Relaxed structures from a DFT study of an adlayer of NO on Ir(211)

They can include metastable forms and reference structures, such as a clean host or a free molecule. Learned potentials proposed many of the starting structures, and made any amorphous part.

A slab (Ir72N16O16), relaxed in rev-vdW-DF2 with the first 36 atoms held:
104
Lattice="10.5678 0 0 -2.1136 10.3543 0 0 0 25" pbc="T T F"
Ir 9.511 0.863 6
Ir 7.397 2.589 6
Ir 5.284 4.314 6
Ir 3.17 6.04 6
Ir 1.057 7.766 6
Ir -1.057 9.492 6
Ir 3.523 0 6.788
Ir 1.409 1.726 6.788
Ir -0.705 3.451 6.788
Ir 7.75 5.177 6.788
Ir 5.636 6.903 6.788
Ir 3.523 8.629 6.788
Ir 5.988 0.863 7.575
Ir 3.875 2.589 7.575
Ir 1.761 4.314 7.575
Ir -0.352 6.04 7.575
Ir 8.102 7.766 7.575
Ir 5.988 9.492 7.575
Ir 0 0 8.363
Ir 8.454 1.726 8.363
Ir 6.341 3.451 8.363
Ir 4.227 5.177 8.363
Ir 2.114 6.903 8.363
Ir 0 8.629 8.363
Ir 2.466 0.863 9.151
Ir 0.352 2.589 9.151
Ir 8.806 4.314 9.151
Ir 6.693 6.04 9.151
Ir 4.579 7.766 9.151
Ir 2.466 9.492 9.151
Ir 7.045 0 9.938
Ir 4.932 1.726 9.938
Ir 2.818 3.451 9.938
Ir 0.705 5.177 9.938
Ir -1.409 6.903 9.938
Ir 7.045 8.629 9.938
Ir 9.507 0.857 10.681
Ir 7.38 2.581 10.719
Ir 5.264 4.295 10.727
Ir 3.177 6.048 10.701
Ir 1.042 7.742 10.727
Ir -1.061 9.472 10.719
Ir 1.432 1.708 11.441
Ir 9.842 3.47 11.44
Ir 7.732 5.159 11.495
Ir 5.622 6.88 11.496
Ir 3.503 8.61 11.496
Ir 1.395 10.332 11.496
Ir 5.999 0.849 12.29
Ir 3.861 2.569 12.306
Ir 1.786 4.343 12.282
Ir -0.368 6.021 12.306
Ir 8.086 7.772 12.29
Ir 5.965 9.463 12.297
Ir 8.44 1.679 13.1
Ir 6.366 3.486 13.118
Ir 4.252 5.225 13.113
Ir 2.157 6.935 13.113
Ir 0.03 8.659 13.119
Ir 8.412 10.33 13.099
Ir 0.353 2.589 13.659
Ir 2.397 0.848 13.934
Ir 8.807 4.244 13.935
Ir 6.707 6.056 13.957
Ir 4.61 7.801 13.995
Ir 2.479 9.506 13.957
Ir 7.09 0.058 14.621
Ir 7.095 8.682 14.621
N 9.885 1.324 14.724
Ir 4.836 1.661 14.791
Ir 2.671 3.323 14.778
Ir 0.61 5.007 14.778
Ir 9.117 6.796 14.792
N 6.041 3.128 15.018
N 3.902 4.824 15.007
N 1.834 6.513 15.007
N -0.255 8.27 15.02
N 1.949 0.588 15.695
N 8.64 3.754 15.696
N 6.478 5.817 15.767
N 4.442 7.595 15.8
N 2.292 9.235 15.767
O 9.78 1.197 15.929
O 6.412 3.548 16.091
O 4.252 5.253 16.084
O 2.184 6.941 16.084
O 0.082 8.718 16.092
N 7.267 0.353 16.369
N 7.35 8.918 16.369
N 4.714 1.518 16.636
N 2.558 3.175 16.619
N 0.488 4.867 16.619
N 9.002 6.648 16.636
O 1.822 0.891 16.815
O 8.962 3.698 16.817
O 6.691 6.072 16.888
O 4.662 7.864 16.916
O 2.5 9.494 16.888
O 7.424 0.618 17.495
O 7.582 9.127 17.494
O 4.961 1.935 17.697
O 2.837 3.571 17.683
O 0.821 5.216 17.683
O -1.21 6.972 17.699

A slab (Ir72N18O18), relaxed in rev-vdW-DF2 with the first 36 atoms held:
108
Lattice="10.5678 0 0 -2.1136 10.3543 0 0 0 25" pbc="T T F"
Ir 9.511 0.863 6
Ir 7.397 2.589 6
Ir 5.284 4.314 6
Ir 3.17 6.04 6
Ir 1.057 7.766 6
Ir -1.057 9.492 6
Ir 3.523 0 6.788
Ir 1.409 1.726 6.788
Ir -0.705 3.451 6.788
Ir 7.75 5.177 6.788
Ir 5.636 6.903 6.788
Ir 3.523 8.629 6.788
Ir 5.988 0.863 7.575
Ir 3.875 2.589 7.575
Ir 1.761 4.314 7.575
Ir -0.352 6.04 7.575
Ir 8.102 7.766 7.575
Ir 5.988 9.492 7.575
Ir 0 0 8.363
Ir 8.454 1.726 8.363
Ir 6.341 3.451 8.363
Ir 4.227 5.177 8.363
Ir 2.114 6.903 8.363
Ir 0 8.629 8.363
Ir 2.466 0.863 9.151
Ir 0.352 2.589 9.151
Ir 8.806 4.314 9.151
Ir 6.693 6.04 9.151
Ir 4.579 7.766 9.151
Ir 2.466 9.492 9.151
Ir 7.045 0 9.938
Ir 4.932 1.726 9.938
Ir 2.818 3.451 9.938
Ir 0.705 5.177 9.938
Ir -1.409 6.903 9.938
Ir 7.045 8.629 9.938
Ir 9.5 0.849 10.715
Ir 7.386 2.575 10.715
Ir 5.272 4.3 10.715
Ir 3.159 6.026 10.715
Ir 1.045 7.752 10.715
Ir -1.068 9.477 10.715
Ir 1.4 1.715 11.493
Ir 9.855 3.441 11.493
Ir 7.741 5.166 11.493
Ir 5.628 6.892 11.493
Ir 3.514 8.618 11.493
Ir 1.4 10.344 11.493
Ir 5.987 0.861 12.282
Ir 3.874 2.587 12.281
Ir 1.76 4.313 12.281
Ir -0.353 6.039 12.281
Ir 8.101 7.764 12.281
Ir 5.987 9.49 12.281
Ir 0.035 0.043 13.08
Ir 8.489 1.768 13.08
Ir 6.375 3.494 13.08
Ir 4.262 5.22 13.08
Ir 2.148 6.945 13.08
Ir 0.035 8.671 13.08
Ir 2.48 0.88 13.922
Ir 0.367 2.606 13.922
Ir 8.821 4.332 13.922
Ir 6.707 6.057 13.922
Ir 4.594 7.783 13.922
Ir 2.48 9.509 13.922
Ir 4.881 1.664 14.766
Ir 2.768 3.39 14.766
Ir 0.654 5.115 14.766
Ir 9.108 6.841 14.766
Ir 6.995 8.567 14.766
Ir 4.881 10.293 14.766
N 8.196 1.409 14.986
N 6.082 3.135 14.986
N 3.969 4.861 14.986
N 1.855 6.587 14.986
N -0.258 8.312 14.986
N 8.196 10.038 14.986
N 2.254 0.603 15.756
N 0.14 2.329 15.756
N 8.595 4.055 15.756
N 6.481 5.781 15.756
N 4.367 7.506 15.756
N 2.254 9.232 15.756
O 0.097 0.119 16.058
O 8.552 1.845 16.058
O 6.438 3.571 16.058
O 4.325 5.296 16.058
O 2.211 7.022 16.058
O 0.097 8.748 16.058
N 4.792 1.554 16.632
N 2.679 3.28 16.631
N 0.565 5.006 16.631
N 9.019 6.732 16.631
N 6.905 8.457 16.631
N 4.792 10.183 16.631
O 2.476 0.875 16.872
O 0.363 2.601 16.872
O 8.817 4.326 16.872
O 6.703 6.052 16.872
O 4.589 7.778 16.872
O 2.476 9.504 16.872
O 7.255 0.258 17.659
O 5.143 1.984 17.659
O 3.028 3.71 17.659
O 0.915 5.435 17.659
O -1.198 7.162 17.659
O 7.256 8.886 17.659

A slab (Ir72N18O18), relaxed in rev-vdW-DF2 with the first 36 atoms held:
108
Lattice="10.5678 0 0 -2.1136 10.3543 0 0 0 25" pbc="T T F"
Ir 9.511 0.863 6
Ir 7.397 2.589 6
Ir 5.284 4.314 6
Ir 3.17 6.04 6
Ir 1.057 7.766 6
Ir -1.057 9.492 6
Ir 3.523 0 6.788
Ir 1.409 1.726 6.788
Ir -0.705 3.451 6.788
Ir 7.75 5.177 6.788
Ir 5.636 6.903 6.788
Ir 3.523 8.629 6.788
Ir 5.988 0.863 7.575
Ir 3.875 2.589 7.575
Ir 1.761 4.314 7.575
Ir -0.352 6.04 7.575
Ir 8.102 7.766 7.575
Ir 5.988 9.492 7.575
Ir 0 0 8.363
Ir 8.454 1.726 8.363
Ir 6.341 3.451 8.363
Ir 4.227 5.177 8.363
Ir 2.114 6.903 8.363
Ir 0 8.629 8.363
Ir 2.466 0.863 9.151
Ir 0.352 2.589 9.151
Ir 8.806 4.314 9.151
Ir 6.693 6.04 9.151
Ir 4.579 7.766 9.151
Ir 2.466 9.492 9.151
Ir 7.045 0 9.938
Ir 4.932 1.726 9.938
Ir 2.818 3.451 9.938
Ir 0.705 5.177 9.938
Ir -1.409 6.903 9.938
Ir 7.045 8.629 9.938
Ir 9.499 0.845 10.714
Ir 7.382 2.57 10.71
Ir 5.287 4.299 10.697
Ir 3.155 6.04 10.697
Ir 1.042 7.747 10.71
Ir -1.071 9.476 10.714
Ir 1.405 1.721 11.504
Ir 9.856 3.442 11.49
Ir 7.742 5.159 11.495
Ir 5.624 6.888 11.484
Ir 3.506 8.618 11.495
Ir 1.401 10.346 11.49
Ir 5.993 0.856 12.284
Ir 3.87 2.592 12.305
Ir 1.766 4.311 12.305
Ir -0.36 6.043 12.284
Ir 8.097 7.76 12.282
Ir 5.983 9.485 12.281
Ir 4.204 5.149 12.978
Ir 0.026 0.032 13.092
Ir 8.507 1.762 13.086
Ir 6.367 3.486 13.083
Ir 2.142 6.936 13.083
Ir 0.025 8.687 13.085
Ir 2.477 0.921 13.919
Ir 0.407 2.611 13.919
Ir 8.809 4.326 13.919
Ir 6.643 6.022 13.875
Ir 4.572 7.714 13.875
Ir 2.477 9.497 13.919
Ir 6.944 8.505 14.749
Ir 4.862 1.677 14.767
Ir 0.671 5.099 14.767
Ir 9.058 6.815 14.758
Ir 4.866 10.239 14.758
N 8.193 1.361 14.974
N 6.117 3.091 14.979
Ir 3.132 3.835 14.982
N 1.806 6.611 14.979
N -0.306 8.299 14.974
N 8.161 9.995 14.984
N 2.271 0.676 15.715
N 0.208 2.361 15.715
N 8.601 4.04 15.741
N 6.216 5.678 15.741
N 4.321 7.226 15.741
N 2.238 9.236 15.741
O 8.556 1.785 16.047
O 0.038 8.739 16.047
O 0.053 0.066 16.06
O 6.504 3.486 16.052
O 2.114 7.069 16.052
N 4.242 5.195 16.151
N 4.779 1.556 16.634
N 0.569 4.993 16.634
N 8.975 6.697 16.603
N 6.832 8.368 16.61
N 4.766 10.132 16.603
N 2.674 3.274 16.682
O 6.59 5.985 16.818
O 4.546 7.654 16.818
O 2.452 0.812 16.859
O 0.305 2.566 16.859
O 8.796 4.305 16.861
O 2.458 9.479 16.861
O 4.264 5.223 17.331
O 7.174 8.787 17.645
O 7.22 0.127 17.66
O 5.164 1.958 17.66
O 0.886 5.45 17.66
O -1.321 7.099 17.661
O 2.784 3.408 17.835
